Relaxed surfaces of HgCd2F6 (P-3m1)

Miller indices refer to the conventional cell with roughly a = 3.8 Å, c = 9.4 Å. A slab's termination, or an adsorbate's site, needn't be the most stable one. Unless it was free, the lattice is the bulk crystal's, which may come from another functional.

A (01-12) slab (8 Cd, 24 F and 4 Hg atoms), relaxed in r2SCAN+rVV10 with the first 14 atoms held:
36
Lattice="3.8289 0 0 0 11.5004 0 0 0 25.1732" pbc="T T F"
F 1.914 1.33 10.727
F 0 7.02 10.77
Cd 1.914 8.276 11.236
F 1.914 3.887 11.628
F 0 9.526 11.707
Cd 0 5.137 12.099
F 0 0.582 12.608
F 1.914 6.393 12.565
Hg 1.914 1.912 13.022
F 0 3.243 13.436
F 1.914 8.932 13.479
Cd 0 10.188 13.945
F 0 5.799 14.337
F 1.914 11.438 14.416
F 0 7.989 7.108
Hg 1.914 9.324 7.634
F 0 10.547 7.826
F 1.914 5.027 8.042
Cd 0 6.254 8.553
F 0 2.017 8.906
F 1.914 7.5 9.046
Cd 1.914 3.21 9.414
F 0 4.462 9.887
F 1.914 10.188 9.872
Hg 0 0.027 10.199
Cd 1.914 7.005 14.871
F 1.914 2.531 15.319
F 0 8.285 15.258
Hg 0 3.855 15.789
F 0 10.934 16.129
F 1.914 5.096 16.198
Cd 1.914 0.685 16.623
F 0 1.892 17.146
F 1.914 7.906 17.131
Cd 0 9.106 17.364
F 1.914 10.368 17.977

A (10-10) slab (16 Cd, 48 F and 8 Hg atoms), relaxed in r2SCAN+rVV10:
72
Lattice="7.6578 0 0 0 9.3956 0 0 0 27.6437" pbc="T T F"
F 0 2.344 6.949
F 3.829 3.022 7.161
Hg 0 0.319 7.292
F 0 7.763 7.837
F 1.964 0.912 8.41
F 5.694 0.912 8.41
Cd 2.032 3.144 8.355
Cd 5.626 3.144 8.355
F 1.962 5.41 8.357
F 5.695 5.41 8.357
F 0 3.731 9.264
Cd 0 6.034 9.32
Cd 3.829 6.164 9.403
F 3.829 8.327 9.404
F 3.829 3.932 9.644
F 1.676 7.068 10.477
F 5.982 7.068 10.477
Hg 2.041 9.369 10.453
Hg 5.617 9.369 10.453
F 1.911 2.4 10.615
F 5.746 2.4 10.615
F 0 0.629 11.369
Cd 0 3.082 11.585
F 0 5.325 11.556
F 3.829 5.666 11.632
F 3.829 0.86 11.705
Cd 3.829 3.156 11.731
Cd 1.894 6.24 12.684
Cd 5.764 6.24 12.684
F 1.962 8.551 12.714
F 5.695 8.551 12.714
F 1.965 3.945 12.755
F 5.693 3.945 12.755
Hg 0 0.006 13.717
F 0 2.364 13.708
F 0 6.987 13.706
F 3.829 2.408 13.938
F 3.829 7.032 13.935
Hg 3.829 9.39 13.927
F 1.866 0.845 14.93
F 5.791 0.845 14.93
F 1.864 5.45 14.889
F 5.794 5.45 14.889
Cd 1.935 3.156 14.96
Cd 5.723 3.156 14.96
Cd 0 6.24 15.912
F 0 8.535 15.939
F 0 3.73 16.011
F 3.829 4.07 16.087
Cd 3.829 6.314 16.058
F 3.829 8.767 16.274
F 1.917 6.995 17.029
F 5.74 6.995 17.029
Hg 1.788 0.026 17.191
Hg 5.87 0.026 17.191
F 2.153 2.328 17.167
F 5.505 2.328 17.167
F 0 5.463 17.999
F 0 1.069 18.24
Cd 0 3.231 18.241
Cd 3.829 3.361 18.324
F 3.829 5.665 18.38
F 1.865 8.484 19.233
F 5.793 8.484 19.233
F 1.867 3.986 19.287
F 5.791 3.986 19.287
Cd 1.797 6.251 19.288
Cd 5.861 6.251 19.288
F 3.829 1.633 19.807
Hg 3.829 9.076 20.351
F 0 6.373 20.482
F 3.829 7.052 20.695
